Relaxed surfaces of Sc3V7C8 (I4/m)

Miller indices refer to the conventional cell with roughly a = 13.7 Å, c = 8.2 Å. A slab's termination, or an adsorbate's site, needn't be the most stable one. Unless it was free, the lattice is the bulk crystal's, which may come from another functional.

A (110) slab (64 C, 24 Sc and 56 V atoms), relaxed in PBEsol with the first 72 atoms held:
144
Lattice="8.2414 0 0 4.1207 9.6485 0 0 0 33.287" pbc="T T F"
Sc 8.241 0.023 12.284
Sc 2.06 4.824 12.297
Sc 6.181 4.824 12.297
Sc 8.241 9.625 12.311
C 4.121 2.007 13.247
C 8.241 2.068 13.212
V 2.033 2.164 13.277
V 6.208 2.164 13.277
C 6.185 6.815 13.278
C 10.298 6.815 13.278
V 4.121 6.939 13.285
V 8.241 6.944 13.338
C 4.121 8.599 14.194
C 2.064 3.844 14.288
C 6.178 3.844 14.288
C 8.241 8.65 14.307
V 4.121 3.784 14.418
V 8.241 3.836 14.412
V 6.232 8.602 14.432
V 10.251 8.602 14.432
V 4.121 1.018 14.925
V 6.154 5.804 14.958
V 10.329 5.804 14.958
Sc 8.241 0.933 15.094
C 2.136 0.972 15.102
C 6.106 0.972 15.102
C 4.121 5.739 15.054
C 8.241 5.774 15.115
V 2.111 2.69 16.075
V 6.13 2.69 16.075
C 4.121 2.815 16.124
C 8.241 2.928 16.072
V 8.241 7.452 16.104
C 6.256 7.629 16.149
C 10.227 7.629 16.149
Sc 4.121 7.621 16.188
Sc 2.296 0 17.122
Sc 5.946 0 17.122
Sc 4.121 4.811 17.098
Sc 8.241 4.838 17.145
C 2.136 2.02 18.094
C 6.106 2.02 18.094
Sc 8.241 2.028 18.055
V 4.121 2.196 18.14
C 8.241 6.834 18.12
C 4.121 6.721 18.172
V 6.232 6.959 18.168
V 10.251 6.959 18.168
C 4.121 3.874 19.129
Sc 4.121 8.715 19.149
C 6.256 8.676 19.141
C 10.227 8.676 19.141
C 8.241 3.91 19.189
V 2.033 3.845 19.285
V 6.208 3.845 19.285
V 8.241 8.631 19.318
V 2.111 1.046 19.811
V 6.13 1.046 19.811
V 4.121 5.812 19.831
V 8.241 5.865 19.826
C 4.121 0.998 19.937
C 8.241 1.05 20.05
C 6.185 5.805 19.955
C 10.298 5.805 19.955
V 4.121 2.704 20.906
V 8.241 2.709 20.958
C 2.064 2.833 20.966
C 6.178 2.833 20.966
V 6.154 7.485 20.966
V 10.329 7.485 20.966
C 4.121 7.581 21.031
C 8.241 7.642 20.996
Sc 8.241 4.799 7.511
Sc 4.121 5.025 7.494
Sc 5.886 9.637 7.512
Sc 10.596 9.637 7.512
Sc 4.121 2.028 8.338
C 1.927 1.953 8.374
C 6.314 1.953 8.374
C 8.241 6.692 8.382
C 4.121 6.905 8.411
V 8.241 2.053 8.729
V 6.151 6.845 8.699
V 10.332 6.845 8.699
C 4.121 3.916 9.405
Sc 8.241 8.684 9.424
C 8.241 3.862 9.494
C 6.105 8.669 9.466
C 10.378 8.669 9.466
V 2.074 3.813 9.614
V 6.168 3.813 9.614
V 4.121 8.596 9.696
V 2.051 0.999 10.225
V 6.19 0.999 10.225
V 8.241 5.794 10.224
C 4.121 1.032 10.329
C 8.241 0.995 10.349
V 4.121 5.809 10.258
C 6.181 5.8 10.332
C 10.302 5.8 10.332
V 4.121 2.707 11.275
V 8.241 2.728 11.295
C 2.067 2.834 11.316
C 6.174 2.834 11.316
V 6.222 7.508 11.345
V 10.261 7.508 11.345
C 4.121 7.636 11.374
C 8.241 7.587 11.381
Sc 4.121 0.014 21.974
Sc 2.064 4.813 21.955
Sc 6.178 4.813 21.955
Sc 4.121 9.622 21.965
C 8.241 2.014 22.874
C 4.121 2.058 22.875
V 2.099 2.155 22.89
V 6.143 2.155 22.89
C 6.185 6.822 22.904
C 10.298 6.822 22.904
V 4.121 6.949 22.925
V 8.241 6.951 22.938
C 2.061 3.822 23.959
C 6.18 3.822 23.959
C 4.121 8.635 23.983
C 8.241 8.581 23.984
V 8.241 3.824 24.1
V 6.151 8.615 24.132
V 10.332 8.615 24.132
V 4.121 3.795 24.188
V 8.241 1.027 24.536
V 6.2 5.806 24.543
V 10.282 5.806 24.543
C 4.121 5.736 24.727
C 8.241 5.722 24.717
Sc 4.121 0.923 24.819
C 1.974 0.954 24.781
C 6.267 0.954 24.781
V 2.002 2.66 25.555
V 6.239 2.66 25.555
V 4.121 7.381 25.555
C 8.241 2.709 25.733
C 6.069 7.516 25.685
C 10.413 7.516 25.685
C 4.121 2.861 25.829
Sc 8.241 7.442 25.92

A (110) slab (64 C, 24 Sc and 56 V atoms), relaxed in PBEsol with the first 76 atoms held:
144
Lattice="8.2414 0 0 4.1207 9.6485 0 0 0 34.2201" pbc="T T F"
Sc 4.121 0.023 12.261
Sc 2.06 4.824 12.274
Sc 6.181 4.824 12.274
Sc 4.121 9.625 12.288
C 8.241 2.007 13.224
C 4.121 2.068 13.189
V 2.087 2.164 13.254
V 6.154 2.164 13.254
C 6.178 6.815 13.255
C 10.305 6.815 13.255
V 4.121 6.944 13.315
V 8.241 6.939 13.262
C 8.241 8.599 14.171
C 2.057 3.844 14.265
C 6.185 3.844 14.265
C 4.121 8.65 14.284
V 4.121 3.836 14.389
V 8.241 3.784 14.394
V 6.13 8.602 14.409
V 10.353 8.602 14.409
V 8.241 1.018 14.902
V 6.208 5.804 14.935
V 10.275 5.804 14.935
C 8.241 5.739 15.031
Sc 4.121 0.933 15.071
C 1.985 0.972 15.079
C 6.256 0.972 15.079
C 4.121 5.774 15.092
C 4.121 2.928 16.049
V 2.009 2.69 16.052
V 6.232 2.69 16.052
C 8.241 2.815 16.1
V 4.121 7.452 16.081
C 6.106 7.629 16.126
C 10.377 7.629 16.126
Sc 8.241 7.621 16.165
Sc 1.825 0 17.098
Sc 6.416 0 17.098
Sc 4.121 4.838 17.122
Sc 8.241 4.811 17.075
Sc 4.121 2.028 18.032
C 1.985 2.02 18.071
C 6.256 2.02 18.071
V 8.241 2.196 18.116
C 8.241 6.721 18.148
C 4.121 6.834 18.097
V 6.13 6.959 18.145
V 10.353 6.959 18.145
C 8.241 3.874 19.105
C 6.106 8.676 19.118
Sc 8.241 8.715 19.126
C 10.377 8.676 19.118
C 4.121 3.91 19.166
V 2.087 3.845 19.262
V 6.154 3.845 19.262
V 4.121 8.631 19.295
V 2.009 1.046 19.788
V 6.232 1.046 19.788
V 8.241 5.812 19.808
V 4.121 5.865 19.803
C 8.241 0.998 19.913
C 6.178 5.805 19.932
C 10.305 5.805 19.932
C 4.121 1.05 20.026
V 4.121 2.709 20.935
V 8.241 2.704 20.882
C 2.057 2.833 20.942
C 6.185 2.833 20.942
V 6.208 7.485 20.943
V 10.275 7.485 20.943
C 4.121 7.642 20.973
C 8.241 7.581 21.008
Sc 8.241 0.023 21.909
Sc 2.06 4.824 21.923
Sc 6.181 4.824 21.923
Sc 8.241 9.625 21.936
Sc 2.353 0.086 7.509
Sc 5.889 0.086 7.509
Sc 8.241 2.145 8.318
C 2.172 2.024 8.447
C 6.07 2.024 8.447
C 4.121 6.747 8.381
C 8.241 6.957 8.378
V 6.233 6.954 8.644
V 10.249 6.954 8.644
V 4.121 2.136 8.712
Sc 4.121 8.722 9.391
C 6.26 8.711 9.446
C 10.223 8.711 9.446
C 4.121 3.854 9.497
C 8.241 3.906 9.507
V 2.059 3.79 9.656
V 6.183 3.79 9.656
V 8.241 8.637 9.687
V 4.121 5.822 10.038
V 8.241 5.809 10.075
V 2.065 1.013 10.213
V 6.177 1.013 10.213
C 6.178 5.809 10.233
C 10.304 5.809 10.233
C 4.121 1.012 10.334
C 8.241 1.048 10.319
V 4.121 2.712 11.309
V 8.241 2.693 11.291
C 2.056 2.833 11.325
C 6.185 2.833 11.325
V 6.141 7.497 11.305
V 10.341 7.497 11.305
C 4.121 7.571 11.343
C 8.241 7.632 11.338
C 4.121 2.006 22.837
C 8.241 2.04 22.831
V 2.018 2.147 22.847
V 6.223 2.147 22.847
C 6.175 6.821 22.907
C 10.308 6.821 22.907
V 8.241 6.929 22.935
V 4.121 6.943 22.952
C 2.061 3.833 23.861
V 4.121 3.833 23.942
C 6.18 3.833 23.861
V 8.241 3.836 23.986
C 4.121 8.604 23.96
C 8.241 8.643 23.959
V 6.207 8.636 24.107
V 10.275 8.636 24.107
V 4.121 1.074 24.52
V 6.159 5.798 24.586
V 10.324 5.798 24.586
C 2.144 1 24.73
C 6.098 1 24.73
C 8.241 5.738 24.723
Sc 8.241 0.969 24.771
C 4.121 5.707 24.825
V 2.092 2.765 25.495
V 6.149 2.765 25.495
V 8.241 7.465 25.545
C 4.121 2.762 25.703
C 6.307 7.609 25.706
C 10.176 7.609 25.706
C 8.241 2.906 25.826
Sc 4.121 7.555 25.907
Sc 4.121 4.581 26.721
Sc 8.241 4.776 26.71

A (100) slab (64 C, 24 Sc and 56 V atoms), relaxed in PBEsol with the first 56 atoms held:
144
Lattice="8.2414 0 0 0 13.645 0 0 0 28.5644" pbc="T T F"
V 0 4.628 11.684
V 4.121 11.372 11.721
Sc 0 11.551 11.661
V 2.111 2.642 12.049
V 6.13 2.642 12.049
V 2.033 9.397 12.076
V 6.208 9.397 12.076
C 4.121 2.696 12.172
C 0 2.813 12.215
C 0 9.418 12.19
C 4.121 9.486 12.208
C 2.136 0.741 13.003
C 6.106 0.741 13.003
Sc 0 0.774 12.981
C 2.057 7.537 12.988
C 6.185 7.537 12.988
V 0 7.586 13.122
V 4.121 7.619 13.081
V 4.121 0.833 13.16
C 4.121 5.52 13.483
V 2.087 5.634 13.461
V 6.154 5.634 13.461
V 2.111 12.483 13.529
V 6.13 12.483 13.529
C 0 5.502 13.551
C 4.121 12.36 13.583
C 0 12.317 13.7
Sc 0 3.405 14.325
Sc 4.121 3.418 14.273
Sc 0 10.208 14.292
Sc 4.121 10.26 14.305
C 4.121 8.15 14.897
C 4.121 1.32 15.046
C 0 8.107 15.014
V 2.033 1.189 15.136
V 6.208 1.189 15.136
C 0 1.302 15.114
V 2.009 7.985 15.068
V 6.232 7.985 15.068
V 0 5.989 15.437
V 0 12.848 15.516
V 4.121 12.881 15.475
Sc 4.121 6.049 15.616
C 1.985 6.082 15.594
C 6.256 6.082 15.594
C 2.064 12.931 15.609
C 6.178 12.931 15.609
C 4.121 4.01 16.382
C 0 4.126 16.425
C 0 10.981 16.389
C 4.121 11.049 16.407
V 2.009 4.181 16.548
V 6.232 4.181 16.548
V 2.087 11.071 16.521
V 6.154 11.071 16.521
V 0 9.095 16.877
Sc 0 9.954 7.409
Sc 0 3.42 7.508
Sc 4.121 10.076 7.488
C 0 1.379 7.926
C 4.121 1.194 8.228
C 0 8.038 8.211
C 4.121 8.064 8.188
V 2.17 1.157 8.402
V 6.072 1.157 8.402
V 2.075 7.994 8.455
V 6.167 7.994 8.455
Sc 0 12.883 8.631
C 2.06 6.082 8.784
C 6.182 6.082 8.784
V 4.121 12.827 8.835
C 2.151 12.929 8.814
C 6.091 12.929 8.814
V 0 6.15 8.922
V 4.121 6.136 8.951
C 0 10.823 9.418
C 0 4.197 9.54
C 4.121 4.197 9.523
C 4.121 10.913 9.539
V 2.045 4.271 9.703
V 6.196 4.271 9.703
V 2.108 10.991 9.696
V 6.133 10.991 9.696
V 4.121 2.341 9.995
Sc 0 2.066 10.105
C 2.152 2.097 10.135
C 6.09 2.097 10.135
V 0 9.01 10.131
C 2.06 8.895 10.191
C 6.181 8.895 10.191
V 4.121 9.031 10.151
Sc 2.07 6.811 10.921
Sc 6.171 6.811 10.921
Sc 2.296 13.638 10.931
Sc 5.946 13.638 10.931
C 2.065 4.707 11.616
C 6.176 4.707 11.616
C 2.131 11.515 11.62
C 6.111 11.515 11.62
V 4.121 4.597 11.668
V 0 2.22 16.935
V 4.121 2.207 16.926
C 2.057 2.114 16.984
C 6.185 2.114 16.984
C 1.988 8.937 16.968
Sc 4.121 8.905 16.955
C 6.254 8.937 16.968
Sc 2.059 -0.001 17.679
Sc 6.182 -0.001 17.679
Sc 1.838 6.823 17.666
Sc 6.404 6.823 17.666
C 1.973 4.732 18.462
C 6.268 4.732 18.462
Sc 4.121 4.784 18.498
C 2.061 11.528 18.451
C 6.181 11.528 18.451
V 0 4.515 18.589
V 0 11.384 18.572
V 4.121 11.367 18.595
V 2.071 2.589 18.886
V 6.171 2.589 18.886
V 2.004 9.424 18.857
V 6.237 9.424 18.857
C 0 2.66 19.068
C 4.121 2.659 19.065
C 0 9.503 19.065
C 4.121 9.577 19.144
V 0 0.749 19.644
V 4.121 0.722 19.666
V 0 7.614 19.72
C 2.062 0.787 19.803
C 6.18 0.787 19.803
C 1.983 7.555 19.785
C 6.259 7.555 19.785
V 2.053 12.567 20.134
V 6.188 12.567 20.134
V 1.955 5.671 20.198
V 6.286 5.671 20.198
Sc 4.121 7.664 20.154
C 0 12.481 20.28
C 4.121 12.489 20.301
C 0 5.63 20.371
C 4.121 5.468 20.686
Sc 4.121 3.427 21.109

A (101) slab (64 C, 24 Sc and 56 V atoms), relaxed in PBEsol:
144
Lattice="10.4916 0 0 1.6185 10.366 0 0 0 28.2087" pbc="T T F"
Sc 2.24 4.959 7.339
V 7.618 5.014 7.731
V 8.424 10.029 7.712
V 3.15 10.208 7.699
C 6.009 1.271 7.752
C 0.671 1.529 7.773
C 6.719 6.697 7.8
C 1.342 6.855 7.803
Sc 5.139 3.324 7.994
C 3.327 0.037 8.377
C 8.539 0.01 8.417
V 10.442 3.332 8.399
C 9.403 5.189 8.406
C 4.101 5.278 8.402
V 6.011 8.474 8.386
V 11.196 8.532 8.414
Sc 7.697 2.054 8.865
Sc 3.204 7.247 8.882
Sc 8.527 7.221 8.895
Sc 2.423 2.036 8.974
C 1.53 4.101 9.186
C 6.809 4.134 9.193
C 7.588 9.228 9.25
C 2.333 9.301 9.196
V 4.893 0.694 9.395
V 10.115 0.721 9.35
V 5.649 5.888 9.398
V 10.931 5.926 9.415
C 4.318 2.672 9.879
C 9.567 2.692 9.933
C 5.102 7.837 9.92
C 10.358 7.868 9.978
V 3.371 4.408 10.166
V 8.624 4.433 10.243
V 4.19 9.602 10.171
V 9.383 9.596 10.264
V 5.968 3.548 10.948
V 0.712 3.572 11.009
V 1.516 8.742 10.979
V 6.731 8.703 11.021
C 4.214 0.073 11.223
C 9.475 0.118 11.185
C 5.017 5.247 11.225
C 10.262 5.273 11.259
V 3.65 2.032 11.706
V 8.832 2.059 11.7
V 4.403 7.173 11.747
V 9.623 7.18 11.749
C 2.546 3.866 11.932
C 3.363 9.075 11.9
C 7.761 3.875 11.97
C 8.521 9.002 11.975
Sc 0.907 0.784 12.125
Sc 6.043 0.68 12.324
Sc 1.646 5.863 12.323
Sc 6.851 5.869 12.339
C 5.183 2.703 12.699
C 10.441 2.744 12.651
C 11.147 7.786 12.686
C 5.962 7.871 12.725
V 4.112 4.529 12.915
V 4.932 9.726 12.899
V 9.308 4.572 12.972
Sc 10.262 9.791 13.052
C 2.708 1.347 13.344
C 7.794 1.396 13.426
C 3.525 6.427 13.43
C 8.684 6.491 13.455
V 1.799 3.072 13.64
V 6.965 3.08 13.672
V 7.782 8.216 13.669
Sc 2.485 8.342 13.714
Sc 9.625 2.024 14.495
V 4.328 2.15 14.539
V 5.145 7.286 14.537
V 10.311 7.294 14.569
C 3.426 3.875 14.754
C 8.585 3.939 14.779
C 4.316 8.97 14.783
C 9.402 9.019 14.864
Sc 1.848 0.575 15.157
V 2.802 5.794 15.236
V 7.178 0.64 15.31
V 7.998 5.837 15.294
C 6.148 2.495 15.484
C 0.963 2.58 15.523
C 6.927 7.663 15.509
C 1.669 7.622 15.558
Sc 5.259 4.497 15.87
Sc 10.464 4.503 15.886
Sc 6.067 9.686 15.884
Sc 11.203 9.582 16.084
C 3.59 1.364 16.234
C 4.349 6.491 16.239
C 8.747 1.291 16.309
C 9.565 6.5 16.277
V 2.487 3.186 16.46
V 7.707 3.193 16.462
V 3.278 8.307 16.509
V 8.46 8.334 16.503
C 1.848 5.093 16.949
C 7.094 5.119 16.983
C 2.635 10.249 17.024
C 7.896 10.293 16.986
V 10.594 1.624 17.23
V 5.379 1.663 17.187
V 11.398 6.794 17.199
V 6.142 6.818 17.261
V 2.727 0.77 17.945
V 7.92 0.764 18.038
V 3.486 5.933 17.966
V 8.739 5.958 18.043
C 1.753 2.498 18.23
C 7.008 2.529 18.289
C 2.544 7.674 18.276
C 7.792 7.694 18.329
V 1.179 4.44 18.794
V 6.461 4.478 18.811
V 7.217 9.672 18.814
V 1.995 9.645 18.859
C 4.522 1.138 18.959
C 9.777 1.065 19.013
C 5.301 6.232 19.016
C 10.58 6.265 19.023
Sc 9.688 8.33 19.235
Sc 3.583 3.145 19.314
Sc 8.906 3.119 19.327
Sc 4.413 8.312 19.344
V 0.914 1.834 19.795
V 6.099 1.892 19.823
C 8.009 5.088 19.806
C 2.707 5.177 19.802
V 1.668 7.034 19.81
C 8.783 10.329 19.832
C 3.571 10.356 19.792
Sc 6.972 7.042 20.215
C 10.768 3.511 20.405
C 5.391 3.669 20.409
C 11.439 8.837 20.435
V 8.96 0.158 20.509
V 3.686 0.337 20.497
V 4.492 5.352 20.478
C 6.101 9.095 20.457
Sc 9.87 5.407 20.87
